Relaxed point defects in SrLa3MgAlO8 (Amm2)

Each is one defect in a periodic cell, named by the atoms that it adds and removes. Nearby atoms may have rearranged, and its site needn't be the most stable one. Unless it was free, the lattice is the bulk crystal's, which may come from another functional.

O in place of one Mg atom (Al6La18Mg5O49Sr6, charge +2, atomic moments summing to 1.8 μB), relaxed in r2SCAN:
84
Lattice="-10.7913 0 0 -5.3956 8.122 -6.3004 -5.3956 -8.122 -6.3004" pbc="T T T"
Sr -16.249 -0.005 -12.559
O -19.361 -0.005 -10.971
Mg -13.495 -0.005 -10.859
O -17.485 -1.508 -10.777
O -14.869 -1.42 -10.761
O -12.082 -1.408 -10.793
O -9.37 1.138 -10.752
O -14.87 1.409 -10.756
O -12.082 1.399 -10.79
O -17.485 1.499 -10.779
O -9.371 -1.146 -10.744
La -16.312 -0.008 -9.076
La -13.509 -2.716 -9.017
La -8.087 -2.655 -8.989
La -10.919 -0.003 -8.951
La -8.087 2.641 -8.987
La -13.508 2.71 -9.017
O -10.697 -2.568 -8.847
O -10.699 2.56 -8.845
O -16.159 -2.733 -8.747
O -16.157 2.722 -8.746
O -13.4 -0.007 -8.581
O -7.96 0.008 -8.426
O -10.781 -5.397 -6.695
O -13.465 -2.774 -6.691
O -8.087 -2.761 -6.68
O -13.466 2.75 -6.691
O -8.087 2.771 -6.679
O -10.781 5.387 -6.694
O -16.146 -0.005 -6.599
O -10.841 -0.005 -6.567
O -16.178 -5.47 -6.537
O -16.178 5.463 -6.538
La -13.415 -5.444 -6.261
La -8.159 -5.417 -6.265
Sr -16.178 -2.716 -6.293
Sr -10.784 -2.719 -6.306
Sr -10.783 2.708 -6.306
Sr -5.389 2.707 -6.293
La -13.414 5.44 -6.261
La -8.159 5.397 -6.262
La -13.525 -0.004 -6.233
La -8.083 -0.009 -6.197
Mg -13.5 -2.75 -4.55
Mg -8.101 -2.711 -4.554
Mg -13.5 2.74 -4.551
Mg -8.1 2.7 -4.554
Al -5.486 -5.367 -4.54
O -4.023 -4.285 -4.496
O -9.468 -4.116 -4.47
O -12.13 -1.31 -4.472
O -9.502 -1.313 -4.468
O -6.713 -1.303 -4.482
O -4.089 -1.33 -4.482
Al -10.813 -0.005 -4.516
Al -5.395 -0.006 -4.525
O -12.13 1.3 -4.47
O -9.501 1.301 -4.473
O -6.713 1.292 -4.487
O -4.089 1.319 -4.481
O -12.073 4.099 -4.451
O -9.468 4.104 -4.464
O -4.022 4.276 -4.5
Al -5.486 5.358 -4.54
Al -10.752 -5.394 -4.406
O -12.073 -4.109 -4.447
O -6.711 -4.085 -4.426
O -6.71 4.075 -4.42
Al -10.752 5.384 -4.408
La -5.386 -2.674 -2.773
La -8.098 -0.002 -2.794
La -5.382 2.662 -2.774
La -10.781 -2.676 -2.737
La -2.731 -0.005 -2.724
La -10.781 2.663 -2.736
O -10.832 -0.007 -2.482
O -5.385 -0.005 -2.474
O -8.119 -2.707 -2.297
O -2.728 -2.716 -2.308
O -8.118 2.688 -2.297
O -2.726 2.72 -2.31
O -8.108 -0.012 -0.555
O -2.718 0.003 -0.397
Sr -0.092 -0.003 -0.038

O in place of one Mg atom (Al6La18Mg5O49Sr6, charge -2), loosely relaxed in r2SCAN:
84
Lattice="-10.7913 0 0 -5.3956 8.122 -6.3004 -5.3956 -8.122 -6.3004" pbc="T T T"
Sr -21.527 0.006 -12.564
Sr -16.26 -0.022 -12.57
Mg -13.514 -0.015 -10.856
O -17.453 -1.491 -10.831
O -14.85 -1.455 -10.772
O -12.1 -1.416 -10.785
O -12.154 1.431 -10.843
O -17.452 1.452 -10.807
O -9.55 1.466 -10.764
O -9.485 -1.394 -10.73
O -14.878 1.415 -10.734
O -8.867 -0.804 -9.516
La -16.326 0.01 -9.173
La -10.908 0.147 -9.089
La -8.061 2.697 -9.064
La -8.003 -2.883 -9.05
La -13.478 -2.714 -9.029
La -13.521 2.742 -9.038
O -10.912 -2.86 -8.8
O -16.248 -2.781 -8.77
O -10.92 2.742 -8.779
O -16.16 2.899 -8.789
O -13.427 0.001 -8.643
O -7.495 0.636 -8.186
O -10.69 -5.448 -6.65
O -13.538 -2.556 -6.721
O -8.108 -2.623 -6.722
O -13.551 2.593 -6.724
O -8.22 2.986 -6.698
O -10.693 5.4 -6.692
O -16.164 -5.423 -6.641
O -10.721 0.005 -6.625
O -15.982 -0.068 -6.547
O -16.043 5.508 -6.537
Sr -16.154 -2.711 -6.317
Sr -10.808 -2.713 -6.34
La -13.537 -0.013 -6.293
Sr -16.188 2.694 -6.33
Sr -10.794 2.729 -6.316
La -8.121 5.398 -6.268
La -13.511 -5.699 -6.15
La -8.115 -5.483 -6.249
La -8.112 -0.053 -6.218
La -13.446 5.596 -6.209
O -12.11 -4.104 -4.583
O -6.731 -4.108 -4.553
Mg -13.483 -2.709 -4.613
Mg -8.097 -2.712 -4.604
O -6.718 1.286 -4.606
Mg -13.495 2.686 -4.642
Mg -8.106 2.707 -4.619
O -12.08 4.058 -4.564
Al -10.78 -5.379 -4.54
Al -5.424 -5.379 -4.548
O -9.47 -4.1 -4.54
O -4.108 -4.074 -4.471
O -12.103 -1.298 -4.523
O -6.695 -1.316 -4.516
Al -10.807 -0.007 -4.549
Al -5.376 -0.01 -4.545
O -12.112 1.284 -4.516
O -9.482 1.289 -4.499
O -6.722 4.084 -4.546
O -4.07 4.104 -4.47
Al -10.772 5.372 -4.459
Al -5.433 5.356 -4.45
O -9.508 -1.329 -4.425
O -4.07 -1.305 -4.369
O -4.089 1.304 -4.415
O -9.481 4.086 -4.392
La -10.815 -2.699 -2.77
La -5.419 -2.718 -2.798
La -8.072 -0.001 -2.796
La -10.782 2.642 -2.769
La -5.439 2.664 -2.77
La -2.672 -0.007 -2.748
O -10.849 0.038 -2.47
O -5.502 0.034 -2.477
O -8.014 -2.739 -2.306
O -2.536 -2.649 -2.312
O -8.012 2.624 -2.289
O -2.605 2.684 -2.303
O -8.135 -0.048 -0.553
O -2.758 0.048 -0.397

O in place of one Mg atom (Al6La18Mg5O49Sr6, charge +3, atomic moments summing to 0.9 μB), loosely relaxed in r2SCAN:
84
Lattice="-10.7913 0 0 -5.3956 8.122 -6.3004 -5.3956 -8.122 -6.3004" pbc="T T T"
Sr -16.244 -0.005 -12.557
O -19.372 -0.006 -11.026
O -17.486 -1.509 -10.78
O -14.87 -1.418 -10.762
O -12.076 -1.405 -10.794
O -9.362 -1.139 -10.754
Mg -13.495 -0.005 -10.849
O -9.362 1.128 -10.761
O -14.869 1.407 -10.759
O -12.076 1.395 -10.792
O -17.484 1.497 -10.78
La -16.313 -0.007 -9.078
La -13.507 -2.707 -9.015
La -8.081 -2.654 -8.992
La -8.084 2.635 -8.991
La -13.511 2.712 -9.019
O -10.685 -2.56 -8.853
La -10.911 -0.006 -8.945
O -10.689 2.549 -8.853
O -16.154 -2.731 -8.749
O -16.156 2.721 -8.749
O -13.402 -0.003 -8.58
O -7.984 0.002 -8.425
O -10.778 -5.39 -6.689
O -13.464 -2.784 -6.689
O -8.083 -2.73 -6.674
O -8.082 2.742 -6.674
O -13.463 2.759 -6.688
O -10.774 5.379 -6.686
O -16.163 -0.006 -6.587
O -10.811 -0.005 -6.563
O -16.185 -5.469 -6.531
O -16.186 5.457 -6.531
La -13.409 -5.421 -6.266
La -8.159 -5.406 -6.262
Sr -16.18 -2.719 -6.299
Sr -10.781 -2.712 -6.303
Sr -16.179 2.708 -6.296
Sr -10.778 2.701 -6.304
La -13.41 5.411 -6.271
La -8.157 5.395 -6.262
La -13.521 -0.007 -6.23
La -8.09 -0.005 -6.203
Al -5.489 -5.361 -4.548
O -4.023 -4.285 -4.497
O -9.467 -4.112 -4.472
Mg -13.5 -2.749 -4.547
Mg -8.101 -2.71 -4.543
O -12.129 -1.309 -4.472
O -9.497 -1.307 -4.459
O -6.714 -1.298 -4.476
O -4.092 -1.329 -4.477
Al -10.813 -0.005 -4.505
Al -5.392 -0.005 -4.546
O -12.128 1.301 -4.471
O -9.497 1.297 -4.463
O -6.713 1.288 -4.479
O -4.09 1.317 -4.476
Mg -13.501 2.739 -4.547
Mg -8.1 2.699 -4.543
O -12.073 4.101 -4.452
O -9.466 4.102 -4.465
O -4.023 4.275 -4.501
Al -5.489 5.352 -4.547
Al -10.748 -5.393 -4.411
O -12.074 -4.111 -4.447
O -6.712 -4.081 -4.419
O -6.712 4.072 -4.413
Al -10.748 5.383 -4.412
La -5.385 -2.681 -2.763
La -8.103 -0.003 -2.783
La -5.379 2.667 -2.766
La -10.783 -2.69 -2.732
La -2.732 -0.003 -2.732
La -10.787 2.675 -2.731
O -10.835 -0.006 -2.491
O -5.415 -0.006 -2.473
O -8.12 -2.688 -2.304
O -2.736 -2.716 -2.308
O -8.121 2.675 -2.303
O -2.735 2.718 -2.307
O -8.126 -0.01 -0.548
O -2.713 0.004 -0.398
Sr -0.101 -0.006 -0.048

O in place of one Mg atom (Al6La18Mg5O49Sr6, charge +1, atomic moments summing to 0.9 μB), loosely relaxed in r2SCAN:
84
Lattice="-10.7913 0 0 -5.3956 8.122 -6.3004 -5.3956 -8.122 -6.3004" pbc="T T T"
Sr -16.259 -0.006 -12.534
O -19.342 -0.005 -10.967
O -17.468 -1.492 -10.755
O -14.863 -1.427 -10.751
O -12.075 -1.406 -10.789
O -9.362 -1.148 -10.765
Mg -13.491 -0.005 -10.847
O -9.361 1.14 -10.774
O -12.074 1.396 -10.787
O -17.467 1.483 -10.759
O -14.863 1.416 -10.747
La -16.353 -0.004 -9.131
La -13.511 -2.716 -9.018
La -8.076 -2.673 -9.008
La -10.897 -0.002 -8.954
La -13.51 2.705 -9.019
La -8.073 2.653 -9.006
O -10.689 -2.569 -8.851
O -10.69 2.564 -8.849
O -16.148 -2.759 -8.735
O -16.146 2.753 -8.735
O -13.373 -0.01 -8.58
O -8.014 0.006 -8.431
O -10.799 -5.397 -6.702
O -13.464 -2.756 -6.695
O -8.08 -2.762 -6.685
O -13.465 2.736 -6.695
O -8.081 2.773 -6.683
O -10.801 5.385 -6.702
O -16.17 -0.005 -6.598
O -10.844 -0.005 -6.569
O -16.203 -5.471 -6.536
O -16.203 5.458 -6.538
La -8.167 -5.422 -6.256
Sr -16.178 -2.718 -6.299
Sr -10.791 -2.718 -6.293
Sr -16.179 2.708 -6.3
Sr -10.792 2.707 -6.294
La -8.166 5.405 -6.261
La -13.376 -5.45 -6.239
La -13.511 -0.003 -6.229
La -8.087 -0.008 -6.199
La -13.38 5.447 -6.24
Mg -13.489 -2.743 -4.556
Mg -8.101 -2.711 -4.555
Mg -13.49 2.734 -4.556
Mg -8.101 2.7 -4.555
Al -5.486 -5.364 -4.548
O -4.022 -4.285 -4.509
O -9.464 -4.118 -4.473
O -12.134 -1.304 -4.463
O -9.502 -1.312 -4.471
O -6.714 -1.304 -4.481
O -4.094 -1.331 -4.492
Al -10.827 -0.005 -4.506
Al -5.397 -0.005 -4.54
O -12.134 1.295 -4.46
O -9.502 1.301 -4.475
O -6.714 1.294 -4.485
O -4.094 1.321 -4.488
O -9.465 4.107 -4.471
O -4.022 4.275 -4.513
Al -5.487 5.355 -4.548
Al -10.771 -5.387 -4.385
O -12.067 -4.082 -4.433
O -6.71 -4.083 -4.422
O -12.068 4.072 -4.438
O -6.71 4.073 -4.418
Al -10.772 5.376 -4.386
La -10.795 -2.678 -2.756
La -5.383 -2.669 -2.775
La -8.102 -0.006 -2.792
La -10.791 2.672 -2.758
La -5.382 2.662 -2.774
La -2.73 -0.011 -2.74
O -10.821 -0.002 -2.477
O -5.388 -0.003 -2.472
O -8.107 -2.708 -2.289
O -2.753 -2.713 -2.306
O -8.106 2.685 -2.289
O -2.749 2.709 -2.305
O -8.1 -0.013 -0.557
O -2.711 0.006 -0.394
Sr -0.09 -0.008 -0.037

O in place of one Mg atom (Al6La18Mg5O49Sr6, charge -3, atomic moments summing to 0.9 μB), relaxed in r2SCAN:
84
Lattice="-10.7913 0 0 -5.3956 8.122 -6.3004 -5.3956 -8.122 -6.3004" pbc="T T T"
Sr -21.53 0.008 -12.584
Sr -16.262 0.003 -12.589
O -14.864 -1.464 -10.863
O -9.561 -1.482 -10.879
Mg -13.504 -0.019 -10.884
O -17.472 -1.439 -10.793
O -12.144 -1.443 -10.809
O -14.874 1.402 -10.785
O -12.127 1.405 -10.831
O -9.51 1.426 -10.77
O -17.448 1.451 -10.661
La -16.25 -0.064 -9.192
La -10.725 -0.069 -9.18
La -13.492 -2.723 -9.062
La -8.175 -2.652 -9.105
La -13.506 2.708 -9.051
La -8.085 2.595 -9.049
O -10.854 -2.821 -8.792
O -16.202 -2.728 -8.794
O -10.842 2.736 -8.796
O -15.954 3.042 -8.844
O -13.549 -0.065 -8.667
O -8.584 -0.402 -8.483
O -6.651 1.11 -7.625
O -10.847 -5.489 -6.668
O -16.205 -5.436 -6.692
O -8.038 -2.722 -6.727
O -13.49 -2.625 -6.732
O -13.504 2.503 -6.736
O -8.334 3.003 -6.734
O -16.281 5.411 -6.654
O -10.799 5.415 -6.695
O -10.894 -0.02 -6.586
O -16.023 -0.188 -6.537
Sr -16.16 2.717 -6.373
La -8.088 -5.446 -6.286
Sr -16.173 -2.785 -6.33
Sr -10.833 -2.736 -6.327
La -8.144 -0.105 -6.297
La -13.455 -0.029 -6.311
Sr -10.845 2.715 -6.336
La -8.155 5.387 -6.311
La -13.487 -5.672 -6.179
La -13.478 5.665 -6.188
O -9.449 -4.123 -4.683
Mg -8.131 2.696 -4.662
Mg -13.5 -2.733 -4.597
Mg -8.097 -2.728 -4.606
Al -10.821 -0.012 -4.559
O -9.497 1.28 -4.556
O -6.715 1.292 -4.568
Mg -13.515 2.7 -4.619
O -12.135 4.104 -4.551
O -4.116 4.081 -4.551
Al -5.447 5.365 -4.623
Al -10.761 -5.379 -4.503
Al -5.409 -5.422 -4.461
O -12.111 -4.119 -4.524
O -6.708 -4.124 -4.505
O -4.088 -4.131 -4.506
O -12.13 -1.304 -4.478
O -9.518 -1.339 -4.489
O -6.718 -1.325 -4.489
O -4.097 -1.321 -4.482
Al -5.401 -0.018 -4.501
O -12.123 1.297 -4.463
O -4.093 1.279 -4.46
O -6.75 4.08 -4.533
Al -10.805 5.378 -4.477
O -9.519 4.078 -4.422
La -10.8 -2.709 -2.783
La -5.4 -2.727 -2.793
La -8.114 0.014 -2.836
La -2.711 -0.006 -2.771
La -10.815 2.674 -2.798
La -5.438 2.701 -2.809
O -10.785 0.034 -2.486
O -5.436 -0.014 -2.5
O -2.716 -2.65 -2.358
O -8.114 -2.729 -2.315
O -8.078 2.636 -2.303
O -2.71 2.692 -2.334
O -8.086 -0.006 -0.575
O -2.728 0.05 -0.432

O in place of one Al atom (Al5La18Mg6O49Sr6, charge +1), loosely relaxed in r2SCAN:
84
Lattice="-10.7913 0 0 -5.3956 8.122 -6.3004 -5.3956 -8.122 -6.3004" pbc="T T T"
Sr -16.182 -0.001 -12.577
Sr -10.789 -0.004 -12.554
Mg -18.877 -0.001 -10.866
Mg -13.495 -0.002 -10.865
O -17.504 -1.411 -10.797
O -14.87 -1.413 -10.76
O -12.109 -1.41 -10.821
O -9.474 -1.409 -10.788
O -17.503 1.409 -10.797
O -14.87 1.412 -10.76
O -12.109 1.407 -10.82
O -9.476 1.406 -10.789
La -16.195 -0.003 -9.055
La -10.804 -0.002 -9.128
La -13.448 -2.681 -9.04
La -8.117 -2.682 -9.031
La -13.446 2.683 -9.038
La -8.118 2.679 -9.039
O -10.821 -2.756 -8.792
O -16.222 -2.735 -8.777
O -16.224 2.733 -8.777
O -10.819 2.752 -8.793
O -13.467 0.001 -8.604
O -8.042 0.001 -8.608
O -10.756 0.002 -6.858
O -16.153 -5.47 -6.669
O -13.453 -2.621 -6.686
O -8.174 -2.611 -6.676
O -13.455 2.619 -6.687
O -8.174 2.609 -6.678
O -16.156 5.462 -6.668
O -10.755 -5.414 -6.605
O -16.144 -0.001 -6.611
O -10.754 5.412 -6.605
La -13.477 -5.43 -6.253
La -8.124 -5.411 -6.255
Sr -16.185 -2.683 -6.312
Sr -10.794 -2.627 -6.274
Sr -10.797 2.627 -6.273
Sr -16.185 2.68 -6.309
La -13.471 5.424 -6.255
La -8.129 5.415 -6.254
La -13.338 0 -6.237
La -8.256 -0.005 -6.247
Al -5.398 -5.419 -4.559
O -6.706 -4.135 -4.564
Mg -13.532 -2.749 -4.57
Mg -8.049 -2.746 -4.558
Al -5.394 -0.001 -4.637
Mg -13.533 2.747 -4.569
Mg -8.049 2.744 -4.559
O -6.707 4.134 -4.565
Al -5.397 5.417 -4.561
Al -10.795 -5.422 -4.527
O -12.115 -4.121 -4.512
O -9.478 -4.107 -4.464
O -4.089 -4.135 -4.532
O -6.711 -1.3 -4.509
O -4.085 -1.305 -4.476
O -6.711 1.298 -4.51
O -4.086 1.302 -4.476
O -12.116 4.12 -4.511
O -9.477 4.106 -4.464
O -4.089 4.134 -4.531
Al -10.795 5.42 -4.524
O -12.148 -1.346 -4.321
O -9.446 -1.326 -4.294
O -12.151 1.343 -4.32
O -9.443 1.325 -4.297
O -10.754 -0.005 -3.92
La -10.821 -2.837 -2.774
La -5.397 -2.763 -2.762
La -2.837 -0.002 -2.764
La -10.823 2.833 -2.774
La -5.394 2.76 -2.767
La -7.921 -0.001 -2.741
O -10.78 -0.002 -2.539
O -5.413 0.001 -2.445
O -7.974 -2.78 -2.304
O -2.747 -2.801 -2.297
O -7.971 2.776 -2.305
O -2.751 2.795 -2.295
O -8.123 0.001 -0.419
O -2.694 0.003 -0.427

O in place of one Al atom (Al5La18Mg6O49Sr6, charge -1), loosely relaxed in r2SCAN:
84
Lattice="-10.7913 0 0 -5.3956 8.122 -6.3004 -5.3956 -8.122 -6.3004" pbc="T T T"
Sr -16.226 0.001 -12.59
Sr -10.777 0 -12.507
O -17.518 -1.463 -10.851
Mg -18.867 0 -10.86
O -17.519 1.465 -10.85
O -12.132 -1.435 -10.821
Mg -13.523 0 -10.845
O -12.131 1.434 -10.82
O -14.898 -1.412 -10.749
O -9.461 -1.419 -10.722
O -14.898 1.413 -10.749
O -9.462 1.419 -10.722
La -10.789 -0.002 -9.155
La -16.236 -0.001 -9.085
La -13.47 -2.706 -9.031
La -8.049 -2.718 -9.033
La -13.467 2.707 -9.032
La -8.055 2.721 -9.03
O -10.872 -2.764 -8.777
O -16.277 -2.688 -8.779
O -16.279 2.693 -8.779
O -10.873 2.762 -8.778
O -13.476 0.001 -8.629
O -7.878 0.002 -8.638
O -10.39 0.005 -7.019
O -8.128 -2.771 -6.712
O -13.521 -2.6 -6.671
O -16.073 0 -6.695
O -13.524 2.601 -6.673
O -8.126 2.77 -6.711
O -16.056 -5.414 -6.587
O -10.708 -5.372 -6.641
O -16.055 5.413 -6.588
O -10.709 5.375 -6.641
Sr -5.429 -2.703 -6.306
Sr -10.737 -2.626 -6.286
La -13.714 -0.001 -6.301
Sr -10.737 2.63 -6.287
Sr -5.429 2.702 -6.304
La -13.487 -5.41 -6.242
La -8.136 -5.423 -6.237
La -8.247 0.001 -6.198
La -13.483 5.407 -6.235
La -8.14 5.421 -6.24
O -11.545 -0.003 -4.955
Mg -13.543 -2.7 -4.567
Mg -8.064 -2.741 -4.565
Mg -13.544 2.701 -4.568
Mg -8.064 2.741 -4.564
Al -5.388 -5.401 -4.521
O -6.694 -4.117 -4.544
O -12.073 -4.019 -4.507
O -6.716 -1.295 -4.478
O -6.717 1.295 -4.478
O -12.072 4.018 -4.506
O -6.694 4.118 -4.543
Al -5.388 5.402 -4.52
Al -10.789 -5.376 -4.449
O -9.442 -4.146 -4.43
O -4.063 -4.118 -4.44
O -9.431 -1.409 -4.376
O -4.117 -1.298 -4.441
O -12.18 -1.186 -4.398
Al -5.43 0 -4.362
O -12.18 1.184 -4.407
O -4.116 1.297 -4.442
O -9.431 1.41 -4.379
O -9.441 4.147 -4.431
O -4.064 4.118 -4.437
Al -10.789 5.375 -4.448
La -5.436 -2.737 -2.753
La -10.733 -2.537 -2.767
La -8.282 0.003 -2.812
La -10.733 2.535 -2.765
La -5.438 2.729 -2.755
La -2.75 0.001 -2.611
O -5.392 -0.002 -2.438
O -7.984 -2.813 -2.258
O -2.62 -2.615 -2.32
O -2.621 2.615 -2.32
O -7.981 2.815 -2.259
O -10.85 0.007 -2.216
O -8.132 -0.002 -0.396
O -2.801 -0.001 -0.334

Sr in place of one O atom (Al6La18Mg6O47Sr7, charge +2), loosely relaxed in r2SCAN:
84
Lattice="-10.7913 0 0 -5.3956 8.122 -6.3004 -5.3956 -8.122 -6.3004" pbc="T T T"
Mg -13.52 0.011 -10.969
O -14.855 -1.405 -10.86
O -12.171 1.485 -10.872
O -17.497 -1.459 -10.846
Mg -18.913 -0.039 -10.835
O -14.889 1.416 -10.827
O -9.519 1.418 -10.808
O -12.067 -1.37 -10.743
O -17.534 1.351 -10.673
Al -10.758 -2.676 -10.517
O -9.473 -1.385 -10.369
La -18.525 -2.953 -9.183
La -11.065 0.328 -9.216
La -16.104 -0.014 -9.106
La -13.574 2.796 -9.075
La -13.556 -2.684 -9.038
La -8.109 2.76 -9.036
O -16.117 -2.735 -8.794
O -16.135 2.741 -8.786
O -10.837 2.752 -8.818
O -13.55 0.066 -8.659
O -10.941 -2.883 -8.625
Sr -9.462 -1.356 -7.541
O -7.925 -2.937 -6.775
O -13.558 -2.634 -6.678
O -16.142 0.058 -6.652
O -11.041 0.154 -6.687
O -7.955 2.726 -6.657
O -13.509 2.843 -6.725
O -10.795 5.402 -6.656
O -16.08 5.486 -6.725
O -10.903 -5.479 -6.596
O -16.173 -5.416 -6.624
La -8.095 -5.376 -6.283
Sr -16.16 -2.67 -6.305
La -13.528 -0.009 -6.262
Sr -10.765 2.71 -6.341
Sr -16.101 2.811 -6.289
La -13.554 5.41 -6.298
La -7.97 5.421 -6.256
La -13.563 -5.498 -6.236
Sr -11.143 -3.012 -6.159
La -7.72 0.328 -6.085
O -9.451 -1.257 -4.916
Mg -8.105 -2.665 -4.682
Al -10.763 -0.003 -4.659
Al -10.728 5.41 -4.71
Al -5.421 -5.342 -4.61
Mg -13.452 2.681 -4.616
O -12.005 4.049 -4.562
Al -10.825 -5.46 -4.456
O -9.534 -4.09 -4.522
O -6.739 -4.068 -4.483
O -4.108 -4.094 -4.498
Mg -13.532 -2.701 -4.491
O -12.082 -1.326 -4.488
O -6.689 -1.229 -4.46
O -12.06 1.287 -4.458
O -9.416 1.316 -4.529
O -4.032 1.302 -4.472
Mg -8.045 2.787 -4.489
O -9.423 4.141 -4.543
O -6.653 4.166 -4.459
O -12.2 -4.198 -4.448
O -4.07 -1.285 -4.399
O -6.615 1.386 -4.385
O -4.027 4.163 -4.438
Al -5.321 0.023 -4.317
La -10.781 -2.676 -2.791
La -5.41 -2.727 -2.774
La -10.703 2.656 -2.818
La -8.129 -0.021 -2.718
La -2.618 0.014 -2.749
La -5.351 2.712 -2.719
O -10.629 -0.085 -2.544
O -8.169 -2.608 -2.369
O -5.372 0.037 -2.432
O -2.656 -2.746 -2.306
O -8.161 2.706 -2.305
O -2.638 2.671 -2.342
O -8.155 -0.028 -0.363
O -2.615 -0.04 -0.432
Sr -10.787 -0.035 -0.035
Sr -5.412 0.005 -0.008

Sr in place of one O atom (Al6La18Mg6O47Sr7, charge +4), loosely relaxed in r2SCAN:
84
Lattice="-10.7913 0 0 -5.3956 8.122 -6.3004 -5.3956 -8.122 -6.3004" pbc="T T T"
Sr -16.211 -0.02 -12.563
Mg -13.54 0.009 -10.916
O -14.868 1.483 -10.883
O -14.89 -1.434 -10.775
O -12.137 -1.445 -10.776
O -9.49 -1.424 -10.832
Mg -18.882 0.017 -10.812
O -12.131 1.408 -10.836
O -9.474 1.411 -10.847
O -17.5 1.425 -10.735
O -17.503 -1.365 -10.563
Al -16.202 -2.65 -10.502
La -10.902 -0.103 -9.332
La -16.077 0.123 -9.143
La -13.451 -2.68 -8.972
La -8.2 -2.679 -9.021
La -13.506 2.656 -9.028
La -8.114 2.673 -9.031
O -10.715 -2.854 -8.81
O -16.047 -2.744 -8.661
O -13.704 0.119 -8.722
O -10.747 2.531 -8.656
O -16.133 2.72 -8.698
O -8.355 0.014 -8.513
O -11.509 -0.612 -7.172
O -11.034 5.645 -6.788
O -16.005 -0.027 -6.653
Sr -9.998 0.955 -6.687
O -13.451 2.755 -6.682
O -10.876 -5.378 -6.61
O -13.507 -2.862 -6.646
O -7.989 -2.685 -6.613
O -8.167 2.547 -6.578
O -16.238 -5.336 -6.543
O -16.248 5.363 -6.544
Sr -16.183 -8.103 -6.313
Sr -10.841 -2.744 -6.315
La -7.426 -0.263 -6.336
La -13.532 -0.025 -6.308
Sr -11.063 3.401 -6.324
La -13.555 5.55 -6.252
La -13.497 -5.414 -6.228
La -8.058 -5.334 -6.204
Sr -16.057 -2.782 -6.223
Sr -16.112 2.691 -6.223
La -8.088 5.428 -6.183
O -9.338 -0.523 -4.785
O -11.623 1.386 -4.744
Al -10.802 -5.384 -4.624
Mg -13.413 2.716 -4.553
Al -5.397 -5.436 -4.482
O -9.508 -4.023 -4.504
Mg -13.454 -2.736 -4.486
Mg -8.07 -2.682 -4.474
O -6.659 1.255 -4.451
Mg -8.02 2.735 -4.54
O -9.53 4.079 -4.491
O -4.049 4.09 -4.505
Al -5.389 5.353 -4.539
O -12.125 -4.147 -4.434
O -4.079 -4.149 -4.4
O -6.587 -1.332 -4.375
O -3.995 -1.293 -4.405
O -3.962 1.29 -4.427
O -6.712 4.103 -4.434
O -6.712 -4.132 -4.32
Al -5.273 0.017 -4.285
O -12.141 4.216 -4.344
O -12.023 -1.365 -4.217
Al -10.884 -0.079 -4.096
La -5.315 -2.705 -2.803
La -5.324 2.769 -2.744
La -10.828 -2.969 -2.625
La -7.984 -0.006 -2.627
La -2.772 -0.005 -2.599
La -10.813 2.834 -2.609
O -8.377 -2.5 -2.37
O -5.289 0.06 -2.414
O -10.618 0.266 -2.409
O -8.269 2.539 -2.412
O -2.614 2.606 -2.287
O -2.752 -2.826 -2.217
O -2.686 -0.132 -0.372
O -8.042 -0.052 -0.335

Sr in place of one O atom (Al6La18Mg6O47Sr7, charge +3, atomic moments summing to 0.4 μB), loosely relaxed in r2SCAN:
84
Lattice="-10.7913 0 0 -5.3956 8.122 -6.3004 -5.3956 -8.122 -6.3004" pbc="T T T"
Mg -13.519 0.011 -10.991
O -14.846 -1.409 -10.865
Mg -18.921 -0.045 -10.901
O -12.184 1.497 -10.882
O -17.504 -1.46 -10.81
O -14.897 1.41 -10.83
O -9.521 1.408 -10.778
O -12.044 -1.357 -10.737
O -17.55 1.336 -10.605
Al -10.741 -2.663 -10.499
O -9.45 -1.352 -10.217
La -18.505 -3.004 -9.182
La -11.122 0.35 -9.208
La -16.06 -0.021 -9.126
La -13.593 2.816 -9.08
La -13.549 -2.696 -9.031
La -8.114 2.802 -9.044
O -16.105 -2.747 -8.804
O -16.123 2.771 -8.787
O -10.838 2.757 -8.818
O -13.559 0.068 -8.669
O -10.952 -2.906 -8.609
Sr -9.484 -1.368 -7.58
O -7.922 -2.917 -6.787
O -13.558 -2.635 -6.676
O -16.181 0.046 -6.711
O -11.043 0.153 -6.707
O -7.956 2.678 -6.673
O -13.508 2.856 -6.73
O -10.828 5.412 -6.653
O -16.059 5.512 -6.707
O -10.939 -5.491 -6.577
O -16.161 -5.421 -6.62
La -8.1 -5.371 -6.279
Sr -16.153 -2.667 -6.307
La -13.535 -0.026 -6.26
Sr -10.762 2.711 -6.336
Sr -16.097 2.822 -6.292
La -13.528 5.379 -6.316
La -13.568 -5.485 -6.242
La -7.953 5.433 -6.248
Sr -11.146 -3.012 -6.141
La -7.707 0.326 -6.063
O -9.448 -1.254 -4.957
Mg -8.108 -2.659 -4.686
Al -10.757 -0.007 -4.66
Al -10.725 5.407 -4.709
Al -5.42 -5.339 -4.614
Mg -13.452 2.673 -4.627
O -11.993 4.033 -4.561
O -9.412 4.142 -4.561
Al -10.834 -5.463 -4.453
O -9.535 -4.091 -4.54
O -6.737 -4.061 -4.491
O -4.107 -4.092 -4.498
Mg -13.534 -2.695 -4.495
O -12.078 -1.328 -4.487
O -6.696 -1.214 -4.455
O -12.058 1.281 -4.468
O -9.402 1.307 -4.529
O -4.04 1.302 -4.497
Mg -8.038 2.79 -4.491
O -6.641 4.173 -4.465
O -12.206 -4.202 -4.45
O -4.076 -1.283 -4.398
O -6.617 1.382 -4.384
O -4.011 4.187 -4.437
Al -5.32 0.024 -4.286
La -10.777 -2.681 -2.779
La -5.416 -2.729 -2.772
La -2.62 0.017 -2.753
La -10.689 2.643 -2.823
La -8.137 -0.024 -2.7
La -5.357 2.714 -2.707
O -10.62 -0.088 -2.553
O -8.173 -2.609 -2.383
O -5.367 0.05 -2.424
O -2.651 -2.777 -2.305
O -8.161 2.713 -2.31
O -2.652 2.668 -2.345
O -2.609 -0.056 -0.439
O -8.161 -0.032 -0.356
Sr -10.799 -0.019 -0.05
Sr -5.411 0 -0.01
